Relaxed structures from a DFT study of the gas-phase ligand exchange TaBr5 + Al(CH3)2Cl → TaBr4Cl + Al(CH3)2Br

They can include metastable forms and fragments. Learned potentials proposed many of the starting structures.

The products' complex (1 Al, 5 Br, 2 C, 1 Cl, 6 H and 1 Ta atoms, singlet), relaxed in ωB97X-D3(BJ):
16
pbc="F F F"
Ta 2.26 -1.203 -0.615
Br 3.074 -3.396 -0.036
Br 4.133 -0.431 -1.919
Br 1.055 1.142 -1.079
Br 0.022 -1.735 0.755
Br 3.019 -0.15 1.469
Al -0.903 0.473 0.232
C -2.349 0.186 -1.025
H -2.025 -0.46 -1.857
H -2.703 1.137 -1.459
H -3.215 -0.298 -0.542
C -0.861 1.505 1.873
H -1.6 1.134 2.602
H 0.133 1.451 2.346
H -1.085 2.569 1.686
Cl 1.045 -1.926 -2.433

An intermediate (1 Al, 5 Br, 2 C, 1 Cl, 6 H and 1 Ta atoms, singlet), relaxed in ωB97X-D3(BJ):
16
pbc="F F F"
Ta 0.001 -2.129 1.469
Br 1.776 -0.931 2.668
Br -1.763 -2.833 -0.087
Br -1.301 -2.578 3.445
Br 1.222 -4.197 1.328
Br 1.255 -1.277 -0.735
Al 0.005 0.827 -0.577
C 1.266 2.198 -0.042
H 1.862 1.872 0.826
H 0.751 3.133 0.237
H 1.968 2.44 -0.858
C -1.284 0.83 -2.023
H -1.85 -0.115 -2.053
H -0.791 0.956 -3.002
H -2.011 1.653 -1.913
Cl -1.104 0.151 1.317
